Relaxed structures from a DFT study of the intrinsic stacking fault on (111) in a random diamond-cubic Si0.5Ge0.5 alloy

They can include metastable forms and reference structures, such as a clean host or a free molecule. Learned potentials proposed many of the starting structures, and made any amorphous part.

The alloy (72 Ge and 72 Si atoms), relaxed in r2SCAN:
144
Lattice="11.7793 -6.8008 0 0 13.6016 0 1.9632 1.1335 19.2739" pbc="T T T"
Si 3.92 4.526 0.336
Si 7.841 -2.269 0.383
Ge 9.859 1.13 0.393
Si 1.925 1.165 0.383
Ge 5.865 1.151 0.414
Si 0.049 4.535 0.396
Ge 7.845 4.501 0.35
Ge 11.768 4.562 0.402
Ge 1.99 7.897 0.352
Ge 5.869 7.926 0.37
Si 9.837 7.935 0.415
Si 3.919 11.352 0.43
Ge 3.929 4.492 2.748
Ge 7.803 -2.271 2.782
Si 11.791 -2.296 2.757
Ge 1.948 1.122 2.793
Si 5.855 1.094 2.811
Si 9.828 1.13 2.79
Ge 7.872 4.529 2.785
Si 11.817 4.555 2.805
Ge 1.998 7.949 2.796
Ge 5.897 7.978 2.816
Si 9.817 7.973 2.78
Si 3.914 11.35 2.799
Si 11.753 -4.517 3.563
Si 5.841 -1.135 3.611
Ge 9.838 -1.138 3.55
Si 3.94 2.234 3.565
Ge 7.839 2.216 3.575
Ge 11.764 2.296 3.616
Ge 1.945 5.64 3.616
Ge 5.886 5.669 3.62
Ge 9.864 5.705 3.587
Si 3.935 9.123 3.594
Si 7.885 9.068 3.616
Si 1.972 12.441 3.608
Ge 11.747 -4.507 5.99
Si 5.875 -1.183 6
Ge 9.815 -1.163 6.014
Ge 3.932 2.26 5.978
Ge 7.852 2.257 6.025
Si 11.807 2.295 6.041
Si 1.931 5.692 6.032
Si 5.881 5.678 6.024
Ge 3.902 9.089 6.011
Si 7.875 9.069 6.01
Si 1.978 12.423 6.003
Ge 9.853 5.695 6.051
Si 7.822 -2.293 6.78
Si 11.8 -2.25 6.812
Ge 1.949 1.093 6.791
Ge 9.855 1.146 6.829
Si 11.822 4.529 6.832
Ge 3.914 4.569 6.819
Si 1.94 7.935 6.791
Ge 5.91 7.93 6.831
Si 9.799 7.969 6.842
Si 3.929 11.352 6.831
Ge 5.89 1.07 6.863
Ge 7.826 4.555 6.859
Ge 7.825 -2.247 9.209
Ge 11.777 -2.233 9.228
Si 11.783 4.545 9.21
Ge 1.979 7.925 9.213
Si 9.808 7.922 9.22
Si 3.966 11.346 9.22
Ge 1.994 1.131 9.253
Si 5.884 1.119 9.289
Ge 9.767 1.148 9.28
Ge 3.948 4.533 9.284
Si 7.814 4.522 9.276
Si 5.903 7.889 9.252
Si 9.794 -1.128 10.016
Si 3.963 2.253 10.039
Ge 11.777 2.305 10.044
Si 1.974 5.673 10.038
Ge 9.802 5.651 10.049
Ge 7.847 9.038 10.029
Ge 11.753 -4.544 10.055
Si 5.866 -1.122 10.065
Si 7.795 2.29 10.051
Si 5.916 5.675 10.086
Ge 3.979 9.081 10.057
Ge 1.98 12.419 10.056
Si 11.778 -4.556 12.446
Si 5.873 -1.189 12.437
Ge 9.804 -1.14 12.403
Ge 3.965 2.263 12.433
Ge 2.008 5.704 12.427
Ge 7.833 2.317 12.459
Ge 11.785 2.342 12.483
Si 5.9 5.682 12.461
Si 9.781 5.662 12.469
Ge 7.812 9.027 12.474
Si 3.941 9.075 12.475
Si 1.97 12.422 12.454
Ge 9.824 -3.431 13.245
Ge 11.779 0.025 13.237
Ge 1.952 3.391 13.228
Si 3.977 6.828 13.232
Ge 11.778 6.772 13.218
Ge 3.923 -0.047 13.257
Ge 7.807 -0.012 13.253
Si 9.802 3.443 13.279
Si 5.873 3.456 13.274
Si 7.845 6.763 13.276
Si 2.01 10.207 13.25
Si 5.865 10.197 13.272
Si 5.867 3.414 15.638
Si 9.786 3.377 15.642
Ge 3.987 6.787 15.642
Si 7.85 6.816 15.648
Si 5.896 10.21 15.648
Ge 9.77 -3.407 15.682
Si 3.935 -0.037 15.659
Si 7.852 -0.013 15.654
Ge 11.743 0.024 15.67
Ge 2.003 3.411 15.67
Ge 11.745 6.809 15.663
Ge 2.014 10.224 15.651
Si 7.809 -2.239 16.433
Ge 5.884 1.134 16.419
Si 9.764 1.146 16.428
Si 9.777 7.927 16.439
Si 5.935 7.962 16.444
Si 3.98 11.349 16.442
Ge 11.773 -2.27 16.487
Ge 1.989 1.109 16.498
Si 3.968 4.528 16.478
Ge 7.835 4.536 16.452
Ge 11.753 4.502 16.469
Ge 1.989 7.927 16.485
Ge 7.83 -2.228 18.838
Ge 9.809 1.122 18.836
Si 5.906 7.891 18.813
Ge 9.851 7.947 18.833
Ge 3.958 11.35 18.841
Ge 11.797 -2.258 18.924
Ge 5.834 1.135 18.872
Si 1.96 1.174 18.901
Si 3.935 4.534 18.852
Si 7.817 4.538 18.858
Si 11.791 4.523 18.864
Si 1.987 7.893 18.881

The alloy (72 Ge and 72 Si atoms), relaxed in r2SCAN:
144
Lattice="11.7793 -6.8008 0 0 13.6016 0 -1.9632 1.1335 19.2738" pbc="T T T"
Si 3.922 4.527 0.336
Si 9.834 -5.668 0.421
Si 3.916 -2.251 0.433
Si 7.839 -2.268 0.38
Ge 9.856 1.132 0.389
Si 1.925 1.163 0.373
Ge 5.864 1.155 0.421
Si 0.047 4.537 0.398
Ge 7.841 4.501 0.352
Ge 1.989 7.898 0.356
Ge 5.867 7.922 0.367
Ge -0.014 11.361 0.398
Ge 3.936 4.494 2.749
Si 9.814 -5.631 2.789
Si 3.911 -2.254 2.802
Ge 7.804 -2.267 2.777
Ge 1.95 1.121 2.777
Si 5.855 1.1 2.822
Si 9.827 1.133 2.785
Si 0.012 4.507 2.76
Ge 7.869 4.53 2.787
Ge 1.999 7.95 2.802
Ge 5.895 7.973 2.811
Si 0.037 11.351 2.8
Ge 9.837 -1.132 3.549
Si -0.018 2.28 3.549
Si 7.876 -4.528 3.609
Si 5.84 -1.134 3.604
Si 3.93 2.238 3.566
Ge 7.846 2.221 3.588
Ge 1.952 5.638 3.611
Ge 5.888 5.671 3.642
Ge 9.864 5.696 3.587
Ge -0.018 9.094 3.619
Si 3.939 9.117 3.6
Si 1.965 12.444 3.6
Si 7.825 -4.516 5.999
Si 5.87 -1.17 5.989
Ge 9.788 -1.109 6.013
Ge -0.002 2.265 5.967
Ge 3.924 2.266 5.979
Ge 7.877 2.286 6.047
Ge 9.83 5.638 6.05
Si 1.971 5.675 6.019
Si -0.017 9.082 6.045
Ge 3.952 9.08 6.019
Si 1.964 12.414 5.992
Si 5.913 5.694 6.06
Ge 9.783 -5.643 6.817
Si 7.813 -2.276 6.776
Si 3.922 -2.246 6.793
Ge 1.959 1.075 6.837
Ge 5.892 1.089 6.814
Si 9.842 1.16 6.819
Ge 0.025 4.552 6.826
Si 7.831 4.556 6.843
Ge 1.938 7.925 6.837
Si 5.921 7.936 6.824
Si 0.038 11.31 6.842
Ge 3.931 4.568 6.852
Ge 3.904 -2.237 9.217
Ge 7.839 -2.233 9.204
Ge 9.84 1.126 9.23
Si 7.844 4.547 9.216
Si 5.892 7.916 9.21
Si 0.05 11.337 9.228
Ge 9.847 -5.655 9.271
Si 1.957 1.121 9.272
Ge 5.831 1.138 9.27
Ge 0.027 4.532 9.287
Si 3.891 4.52 9.272
Si 1.973 7.885 9.257
Si 5.87 -1.128 10.026
Si 9.823 -1.134 10.025
Si 0.043 2.255 10.045
Si 3.867 2.288 10.045
Ge 7.844 2.301 10.034
Ge 9.834 5.619 10.044
Ge 3.926 9.036 10.013
Si 1.942 -1.117 10.066
Si 1.994 5.672 10.089
Ge 5.871 5.652 10.059
Ge 0.058 9.079 10.077
Ge 7.822 9.065 10.06
Ge 5.882 -1.139 12.41
Ge 9.859 -1.102 12.418
Ge 0.044 2.262 12.438
Si 9.825 5.621 12.447
Si 7.849 9.049 12.45
Si 1.95 12.416 12.437
Ge 3.906 2.316 12.455
Ge 7.855 2.339 12.476
Si 1.978 5.681 12.463
Si 5.854 5.663 12.475
Ge 3.889 9.027 12.464
Si 0.017 9.074 12.487
Ge 9.809 -3.411 13.228
Ge 7.858 0.025 13.239
Si 9.861 3.407 13.247
Si 0.051 6.824 13.229
Ge 7.855 6.773 13.215
Ge 5.897 10.171 13.249
Ge 3.884 -0.011 13.254
Si 5.876 3.442 13.277
Si 1.951 3.456 13.277
Si 3.92 6.766 13.279
Si 1.945 10.198 13.27
Ge -0.001 13.553 13.258
Si 1.942 3.413 15.64
Si 5.86 3.376 15.64
Ge 9.864 3.424 15.648
Ge 0.06 6.785 15.639
Si 3.923 6.817 15.65
Si 1.972 10.21 15.646
Ge 9.858 -3.39 15.67
Si 3.928 -0.013 15.654
Ge 7.82 0.025 15.673
Ge 7.82 6.81 15.659
Ge 5.842 10.194 15.685
Si 0.01 13.565 15.66
Si 3.881 -2.238 16.435
Ge 1.959 1.133 16.42
Si 5.837 1.146 16.428
Si 5.851 7.926 16.439
Si 2.006 7.962 16.443
Si 0.052 11.348 16.439
Ge 7.846 -2.272 16.488
Ge 9.842 1.127 16.486
Si 0.042 4.529 16.48
Ge 3.907 4.537 16.451
Ge 7.822 4.503 16.467
Ge 9.84 7.909 16.497
Ge 3.901 -2.229 18.84
Ge 5.879 1.124 18.837
Si 1.975 7.891 18.811
Ge 5.923 7.945 18.834
Ge 0.029 11.349 18.838
Si 9.809 -5.628 18.9
Ge 7.868 -2.259 18.926
Ge 1.91 1.133 18.874
Si 9.838 1.095 18.881
Si 0.007 4.536 18.854
Si 3.889 4.538 18.856
Si 7.859 4.524 18.861

The alloy (72 Ge and 72 Si atoms), relaxed in r2SCAN:
144
Lattice="11.7793 -6.8008 0 0 13.6016 0 0 -2.2669 19.2736" pbc="T T T"
Si 3.92 4.528 0.339
Si 9.836 -5.668 0.409
Si 3.919 -2.253 0.431
Si 7.842 -2.268 0.389
Ge 9.856 1.131 0.389
Si 1.924 1.166 0.375
Ge 5.868 1.155 0.416
Si 0.049 4.538 0.399
Ge 7.841 4.499 0.352
Ge 11.765 4.558 0.41
Ge 1.988 7.893 0.35
Ge 5.867 7.918 0.367
Si 9.815 -5.629 2.772
Si 3.913 -2.255 2.798
Ge 7.806 -2.265 2.789
Ge 1.947 1.127 2.781
Si 5.86 1.102 2.816
Si 9.829 1.132 2.785
Si 0.013 4.511 2.762
Ge 3.932 4.497 2.754
Ge 7.868 4.527 2.787
Ge 1.997 7.943 2.793
Ge 5.893 7.969 2.811
Si 0.035 11.35 2.816
Si 7.879 -4.535 3.598
Si 11.753 -4.515 3.551
Si 1.972 -1.154 3.591
Si 5.837 -1.128 3.603
Ge 9.842 -1.129 3.56
Si 3.938 2.238 3.559
Ge 7.849 2.218 3.593
Ge 11.765 2.282 3.622
Ge 1.95 5.64 3.63
Ge 5.888 5.666 3.645
Ge 9.856 5.705 3.583
Si 3.932 9.115 3.589
Si 7.843 -4.564 5.984
Ge 11.736 -4.504 5.974
Si 1.97 -1.152 5.976
Si 5.875 -1.142 5.984
Ge 9.846 -1.107 6.028
Ge 3.931 2.272 5.97
Ge 9.792 5.693 6.044
Si 0.016 9.037 6.049
Ge 3.923 9.031 6.002
Ge 7.891 2.282 6.053
Si 1.945 5.68 6.05
Si 5.904 5.675 6.064
Si 9.781 -5.631 6.804
Ge 3.926 -2.258 6.846
Ge 7.825 -2.288 6.784
Ge 1.946 1.106 6.793
Si 0.027 4.551 6.812
Si 1.949 7.913 6.834
Si 5.913 7.921 6.789
Ge 0.028 11.316 6.812
Ge 5.895 1.099 6.851
Si 9.857 1.159 6.851
Ge 3.92 4.56 6.852
Si 7.83 4.552 6.851
Ge 9.804 -5.622 9.222
Si 9.818 1.147 9.221
Ge 0.022 4.524 9.225
Si 7.846 4.514 9.228
Si 2.004 7.936 9.223
Ge 5.875 7.959 9.214
Si 3.922 -2.267 9.278
Ge 7.79 -2.255 9.252
Ge 1.981 1.128 9.264
Si 5.852 1.112 9.27
Si 3.936 4.485 9.266
Ge 0.043 11.338 9.27
Si 7.831 -4.519 10.026
Ge 9.806 -1.101 10.028
Si 0.01 2.268 10.03
Ge 5.885 5.637 10.03
Ge 9.791 5.663 10.049
Si 3.905 9.085 10.048
Si 2.006 -1.142 10.051
Si 5.832 -1.113 10.055
Ge 7.834 2.245 10.056
Si 3.951 2.265 10.075
Ge 2.017 5.679 10.076
Ge 0.021 9.018 10.059
Ge 7.842 -4.534 12.409
Ge 2.006 -1.135 12.442
Ge 0.046 2.3 12.421
Si 9.815 5.649 12.443
Si 3.912 9.017 12.426
Ge 5.872 -1.085 12.463
Ge 9.817 -1.061 12.472
Si 3.937 2.279 12.453
Si 7.816 2.26 12.472
Ge 5.849 5.629 12.474
Si 1.978 5.676 12.486
Si 0.009 9.023 12.456
Ge 11.771 -6.809 13.231
Ge 9.821 -3.373 13.236
Si 2.015 3.426 13.228
Ge 9.815 3.375 13.214
Si 0.042 6.807 13.249
Ge 7.862 6.774 13.245
Ge 5.843 -3.411 13.256
Si 7.84 0.043 13.28
Si 3.914 0.057 13.278
Si 5.88 3.364 13.273
Si 3.904 6.803 13.272
Ge 1.964 10.156 13.258
Si 3.905 0.014 15.641
Si 7.824 -0.023 15.644
Ge 2.024 3.386 15.638
Si 5.885 3.415 15.644
Ge 0.047 6.824 15.65
Si 3.934 6.813 15.648
Si 5.889 -3.413 15.656
Ge 9.782 -3.375 15.669
Ge 0.041 0.011 15.673
Ge 9.782 3.411 15.659
Ge 7.807 6.795 15.683
Si 1.975 10.164 15.66
Ge 3.922 -2.267 16.422
Si 7.801 -2.256 16.428
Si 7.813 4.525 16.435
Si 3.97 4.561 16.439
Si 2.014 7.947 16.442
Si 5.847 7.962 16.437
Ge 9.809 -5.67 16.489
Si 2.006 1.128 16.479
Ge 5.871 1.135 16.452
Ge 9.787 1.103 16.47
Ge 0.026 4.525 16.484
Ge 0.026 11.307 16.497
Ge 7.844 -2.28 18.836
Si 3.94 4.488 18.807
Ge 7.886 4.542 18.83
Ge 1.992 7.946 18.843
Ge 5.869 7.969 18.843
Ge 9.833 -5.658 18.926
Ge 3.873 -2.267 18.876
Si 1.971 1.136 18.853
Si 5.852 1.137 18.856
Si 9.824 1.122 18.864
Si 0.022 4.492 18.878
Si 11.775 4.569 18.9

The alloy (72 Ge and 72 Si atoms), relaxed in r2SCAN:
144
Lattice="11.7793 -6.8008 0 0 13.6016 0 -1.9632 1.1335 19.2734" pbc="T T T"
Si 3.921 4.526 0.346
Si 9.834 -5.669 0.42
Si 3.918 -2.25 0.431
Si 7.841 -2.27 0.395
Ge 9.858 1.13 0.399
Si 1.926 1.165 0.383
Ge 5.866 1.155 0.421
Si 0.05 4.535 0.389
Ge 7.838 4.501 0.354
Ge 1.987 7.899 0.358
Ge 5.865 7.924 0.384
Ge -0.015 11.361 0.413
Si 0.013 4.506 2.75
Si 9.813 -5.632 2.786
Si 3.912 -2.253 2.799
Ge 7.807 -2.271 2.795
Ge 1.948 1.124 2.791
Si 5.859 1.1 2.822
Si 9.829 1.131 2.795
Ge 3.931 4.496 2.761
Ge 7.865 4.531 2.787
Ge 1.991 7.953 2.802
Ge 5.891 7.977 2.83
Si 0.031 11.353 2.818
Si -0.025 2.284 3.549
Si 7.882 -4.535 3.619
Si 5.84 -1.133 3.604
Ge 9.846 -1.138 3.551
Si 3.937 2.235 3.567
Ge 7.848 2.222 3.584
Ge 1.943 5.643 3.61
Ge 5.887 5.672 3.64
Ge 9.853 5.7 3.59
Ge -0.019 9.094 3.628
Si 3.927 9.122 3.599
Si 1.97 12.444 3.597
Si 5.88 -1.169 5.967
Ge 9.865 -1.157 5.998
Ge -0.04 2.28 5.951
Ge 3.926 2.265 5.962
Ge 7.892 2.273 6.022
Ge 9.781 5.649 6.035
Si 1.947 5.699 6.003
Si 5.903 5.696 6.036
Si 0.012 9.073 6.04
Ge 3.916 9.115 6
Si 7.852 9.063 5.995
Si 1.961 12.428 5.967
Si 5.917 -3.392 6.756
Si 9.787 -3.424 6.787
Ge 0.029 -0.016 6.787
Ge 3.918 -0.047 6.816
Ge 7.836 -0.039 6.781
Ge 1.944 3.441 6.79
Ge 5.896 3.434 6.834
Si 9.856 3.378 6.835
Si 0.034 6.824 6.796
Ge 3.917 6.795 6.817
Si 7.823 6.826 6.825
Si 1.934 10.224 6.815
Ge 5.879 -3.379 9.178
Ge 9.854 -3.406 9.205
Ge 0.053 0.005 9.249
Ge 7.847 -0.031 9.238
Si 5.854 3.39 9.245
Si 9.816 3.404 9.206
Ge 0.025 6.79 9.218
Si 3.887 6.783 9.237
Si 7.825 6.79 9.211
Si 1.946 10.248 9.201
Si 3.925 -0.003 9.252
Ge 1.991 3.404 9.253
Si 5.858 -1.125 10.003
Si 9.834 -1.139 10.008
Si 3.95 2.241 10.026
Si 0.033 2.27 10.026
Ge 7.846 2.3 10.012
Ge 9.795 5.66 10.026
Ge 7.852 9.045 10.038
Ge 3.875 9.057 9.994
Si 2.009 -1.149 10.059
Si 1.987 5.67 10.072
Ge 5.856 5.66 10.055
Ge 0.002 9.109 10.056
Ge 5.879 -1.138 12.407
Ge 9.871 -1.107 12.42
Ge 0.036 2.267 12.434
Si 9.814 5.629 12.447
Si 7.854 9.042 12.448
Si 1.958 12.413 12.447
Ge 3.919 2.306 12.454
Ge 7.858 2.336 12.474
Si 1.975 5.682 12.462
Si 5.849 5.662 12.486
Ge 3.878 9.032 12.462
Si 0.012 9.08 12.486
Ge 9.805 -3.412 13.244
Ge 7.861 0.02 13.238
Si 9.857 3.412 13.248
Si 0.052 6.829 13.236
Ge 7.848 6.774 13.235
Ge 5.897 10.168 13.241
Ge 3.888 -0.013 13.275
Si 5.88 3.439 13.287
Si 1.954 3.452 13.266
Si 3.915 6.769 13.281
Si 1.939 10.2 13.283
Ge -0.003 13.555 13.254
Si 1.945 3.411 15.632
Si 5.863 3.375 15.649
Ge 9.863 3.427 15.65
Ge 0.062 6.788 15.646
Ge 9.858 -3.391 15.682
Si 3.93 -0.013 15.67
Ge 7.821 0.023 15.673
Si 3.921 6.818 15.652
Ge 7.818 6.81 15.676
Si 1.969 10.209 15.658
Ge 5.842 10.192 15.681
Si 0.011 13.565 15.659
Si 3.884 -2.242 16.441
Ge 1.959 1.133 16.423
Si 5.842 1.144 16.437
Si 5.848 7.927 16.445
Si 0.052 11.349 16.444
Ge 7.844 -2.273 16.491
Ge 9.843 1.128 16.486
Si 0.048 4.527 16.478
Ge 3.908 4.535 16.451
Ge 7.825 4.501 16.479
Ge 9.844 7.906 16.505
Si 2.008 7.961 16.454
Ge 3.905 -2.232 18.846
Ge 5.884 1.12 18.846
Si 1.977 7.891 18.822
Ge 5.919 7.946 18.839
Ge 0.028 11.35 18.844
Si 9.812 -5.63 18.908
Ge 7.868 -2.26 18.929
Ge 1.909 1.135 18.877
Si 9.84 1.095 18.88
Si 0.013 4.533 18.852
Si 3.888 4.538 18.856
Si 7.861 4.523 18.872

The alloy (72 Ge and 72 Si atoms), relaxed in r2SCAN:
144
Lattice="11.7793 -6.8008 0 0 13.6016 0 0 -2.2669 19.2743" pbc="T T T"
Si 3.921 4.526 0.344
Si 9.833 -5.67 0.422
Si 3.918 -2.25 0.428
Si 7.842 -2.27 0.391
Ge 9.859 1.129 0.398
Si 1.927 1.163 0.384
Ge 5.867 1.154 0.422
Si 0.051 4.537 0.393
Ge 7.839 4.501 0.353
Ge 11.765 4.559 0.412
Ge 1.987 7.898 0.36
Ge 5.866 7.922 0.381
Si 9.812 -5.635 2.788
Si 3.913 -2.254 2.794
Ge 7.807 -2.272 2.79
Ge 1.95 1.119 2.792
Si 5.862 1.097 2.822
Si 9.831 1.129 2.796
Si 0.014 4.507 2.753
Ge 3.933 4.495 2.759
Ge 7.865 4.53 2.786
Ge 1.992 7.951 2.806
Ge 5.892 7.973 2.827
Si 0.033 11.352 2.816
Si 11.756 -4.518 3.546
Si 7.879 -4.534 3.616
Si 1.972 -1.162 3.602
Si 5.84 -1.137 3.601
Ge 9.844 -1.139 3.553
Si 3.939 2.234 3.563
Ge 7.849 2.223 3.583
Ge 11.761 2.296 3.632
Ge 1.947 5.642 3.614
Ge 5.887 5.67 3.643
Ge 9.854 5.697 3.589
Si 3.93 9.123 3.592
Ge 11.741 -4.52 5.946
Si 7.846 -4.534 5.99
Si 1.966 -1.178 5.974
Si 5.88 -1.173 5.965
Ge 9.858 -1.157 6.001
Ge 3.931 2.265 5.955
Ge 7.89 2.274 6.02
Ge 9.781 5.644 6.033
Si 1.951 5.699 6.01
Si 5.904 5.697 6.041
Si 0.012 9.077 6.046
Ge 3.921 9.119 5.989
Si 5.912 -3.39 6.773
Si 9.784 -3.428 6.782
Ge 0.028 -0.017 6.778
Ge 3.925 -0.044 6.811
Ge 7.827 -0.035 6.779
Ge 1.95 3.435 6.788
Ge 5.897 3.431 6.839
Si 9.85 3.377 6.847
Si 0.03 6.824 6.782
Ge 3.921 6.809 6.816
Si 7.827 6.831 6.815
Si 1.945 10.216 6.825
Ge 9.818 -3.456 9.199
Ge 5.877 -3.402 9.208
Ge 0.056 -0.003 9.238
Si 3.938 -0.005 9.244
Ge 7.795 -0.014 9.232
Ge 1.993 3.37 9.248
Si 9.804 3.406 9.223
Ge 0.014 6.817 9.194
Si 3.917 6.841 9.235
Si 7.833 6.819 9.199
Si 1.998 10.225 9.217
Si 5.851 3.392 9.252
Si 7.837 -4.564 9.991
Si 2.024 -1.149 10.011
Si 5.847 -1.135 10.038
Ge 9.806 -1.142 10.024
Si 0.021 2.259 10.02
Ge 5.867 5.675 10.01
Ge 9.793 5.673 10.019
Ge 0.011 9.12 10.04
Si 3.904 9.062 10.032
Si 3.958 2.228 10.059
Ge 7.832 2.295 10.061
Ge 1.999 5.681 10.077
Ge 7.844 -4.54 12.399
Ge 2.006 -1.14 12.427
Ge 0.048 2.296 12.428
Si 9.813 5.646 12.436
Si 3.91 9.02 12.429
Ge 5.871 -1.092 12.46
Ge 9.82 -1.072 12.48
Si 3.939 2.271 12.455
Si 7.815 2.263 12.489
Ge 5.846 5.634 12.474
Si 1.978 5.675 12.5
Si 0.006 9.038 12.456
Ge 11.77 -6.816 13.233
Ge 9.82 -3.383 13.248
Si 2.018 3.422 13.238
Ge 9.813 3.379 13.233
Si 0.041 6.814 13.245
Ge 7.863 6.772 13.249
Ge 5.846 -3.417 13.261
Si 3.913 0.05 13.278
Si 7.841 0.038 13.281
Si 5.876 3.366 13.28
Si 3.903 6.806 13.28
Ge 1.963 10.158 13.268
Si 3.905 0.011 15.64
Si 7.823 -0.024 15.646
Ge 2.026 3.385 15.647
Ge 0.045 6.83 15.648
Si 5.892 -3.415 15.662
Ge 9.782 -3.378 15.68
Ge 0.043 0.008 15.675
Si 5.881 3.418 15.651
Ge 9.781 3.413 15.675
Si 3.933 6.813 15.655
Ge 7.807 6.794 15.686
Si 1.975 10.167 15.668
Ge 3.924 -2.265 16.425
Si 7.802 -2.255 16.435
Si 7.81 4.528 16.444
Si 2.013 7.95 16.445
Si 5.847 7.962 16.441
Ge 9.811 -5.673 16.494
Si 2.007 1.126 16.482
Ge 5.869 1.137 16.452
Ge 9.785 1.104 16.477
Ge 0.027 4.531 16.483
Si 3.969 4.565 16.452
Ge 0.026 11.31 16.508
Ge 7.846 -2.279 18.844
Si 3.939 4.492 18.82
Ge 7.882 4.546 18.838
Ge 1.99 7.949 18.845
Ge 5.868 7.97 18.846
Ge 9.833 -5.661 18.931
Ge 3.874 -2.265 18.878
Si 1.973 1.133 18.856
Si 5.851 1.137 18.857
Si 9.823 1.123 18.871
Si 0.023 4.497 18.88
Si 11.774 4.573 18.91

The alloy (72 Ge and 72 Si atoms), relaxed in r2SCAN:
144
Lattice="11.7793 -6.8008 0 0 13.6016 0 1.9632 1.1335 19.2749" pbc="T T T"
Si 3.922 4.526 0.346
Ge 7.839 4.5 0.349
Si 7.841 -2.271 0.39
Ge 9.86 1.13 0.396
Si 1.927 1.165 0.385
Ge 5.867 1.155 0.42
Si 0.051 4.536 0.395
Ge 11.766 4.561 0.413
Ge 1.988 7.899 0.361
Ge 5.867 7.924 0.377
Si 9.833 7.933 0.42
Si 3.918 11.352 0.431
Ge 7.809 -2.272 2.79
Si 11.794 -2.292 2.756
Ge 1.953 1.123 2.795
Si 5.862 1.1 2.819
Si 9.831 1.132 2.793
Ge 3.933 4.496 2.759
Ge 7.866 4.529 2.782
Si 11.814 4.553 2.818
Ge 1.993 7.953 2.805
Ge 5.895 7.976 2.823
Si 9.813 7.97 2.786
Si 3.915 11.349 2.8
Si 11.755 -4.517 3.55
Si 5.844 -1.133 3.6
Ge 9.843 -1.136 3.551
Si 3.942 2.235 3.57
Ge 7.848 2.222 3.58
Ge 11.759 2.295 3.63
Ge 1.948 5.645 3.615
Ge 5.888 5.67 3.632
Ge 9.852 5.698 3.585
Si 3.932 9.121 3.593
Si 7.88 9.066 3.619
Si 1.973 12.443 3.604
Ge 11.738 -4.523 5.952
Si 5.885 -1.168 5.963
Ge 9.855 -1.154 5.998
Ge 3.936 2.266 5.966
Ge 7.889 2.271 6.017
Si 11.786 2.273 6.043
Ge 9.774 5.645 6.028
Si 1.954 5.7 6.01
Si 5.907 5.695 6.026
Ge 3.922 9.113 5.992
Si 7.845 9.064 5.996
Si 1.964 12.425 5.977
Si 9.781 -3.423 6.78
Ge 3.93 -0.049 6.814
Ge 7.828 -0.033 6.798
Si 11.808 0.02 6.787
Ge 1.948 3.435 6.784
Ge 5.906 3.441 6.843
Si 9.845 3.379 6.837
Ge 3.932 6.799 6.822
Si 7.82 6.824 6.82
Ge 11.799 6.779 6.78
Si 1.942 10.212 6.809
Si 5.912 10.217 6.76
Ge 9.805 -3.387 9.193
Si 3.97 0.009 9.245
Ge 11.8 -0.018 9.205
Ge 2.027 3.412 9.241
Si 9.773 3.388 9.211
Si 3.942 6.774 9.247
Si 7.794 6.773 9.206
Ge 11.781 6.786 9.237
Si 1.96 10.205 9.191
Ge 5.869 10.237 9.184
Ge 7.834 0.012 9.263
Si 5.903 3.413 9.264
Si 9.816 -1.127 9.997
Si 3.989 2.249 10.007
Si 7.845 2.301 10.023
Ge 11.764 2.309 10.01
Ge 9.755 5.644 10.047
Si 2.009 5.683 10.015
Ge 3.895 9.048 10.039
Ge 7.824 9.031 10.019
Ge 2.015 12.45 10.049
Ge 11.797 -4.518 10.057
Si 5.872 -1.126 10.067
Si 5.878 5.656 10.051
Ge 9.815 -1.136 12.403
Ge 3.969 2.26 12.425
Ge 2.017 5.701 12.427
Si 11.782 -4.553 12.461
Si 5.873 -1.186 12.451
Ge 7.844 2.319 12.452
Ge 11.781 2.338 12.472
Si 5.897 5.681 12.451
Si 9.768 5.658 12.48
Ge 7.806 9.026 12.478
Si 3.933 9.073 12.475
Si 1.974 12.425 12.463
Ge 9.824 -3.429 13.248
Ge 11.788 0.025 13.244
Ge 1.96 3.391 13.241
Si 3.98 6.828 13.24
Ge 11.774 6.77 13.222
Ge 3.924 -0.043 13.274
Ge 7.814 -0.01 13.258
Si 9.805 3.44 13.29
Si 5.877 3.455 13.268
Si 7.836 6.763 13.284
Si 2.005 10.207 13.251
Si 5.859 10.197 13.276
Si 5.869 3.412 15.633
Ge 3.99 6.786 15.649
Ge 9.767 -3.407 15.686
Si 3.936 -0.034 15.672
Si 7.855 -0.011 15.659
Ge 11.747 0.025 15.677
Ge 2.008 3.41 15.681
Si 9.788 3.375 15.652
Si 7.843 6.815 15.655
Ge 11.742 6.807 15.668
Ge 2.009 10.224 15.652
Si 5.891 10.208 15.653
Si 7.805 -2.239 16.436
Ge 5.886 1.135 16.424
Si 9.765 1.143 16.437
Si 9.772 7.926 16.441
Si 3.975 11.348 16.446
Ge 11.772 -2.273 16.491
Ge 1.985 1.107 16.507
Si 3.973 4.527 16.483
Ge 7.831 4.534 16.454
Ge 11.75 4.501 16.478
Ge 1.99 7.926 16.49
Si 5.931 7.962 16.455
Ge 7.828 -2.23 18.843
Ge 9.809 1.12 18.845
Si 5.902 7.891 18.823
Ge 9.846 7.945 18.836
Ge 3.953 11.349 18.846
Ge 11.796 -2.26 18.929
Ge 5.837 1.135 18.878
Si 1.957 1.172 18.911
Si 3.938 4.534 18.857
Si 7.813 4.536 18.857
Si 11.788 4.523 18.871
Si 1.987 7.895 18.884
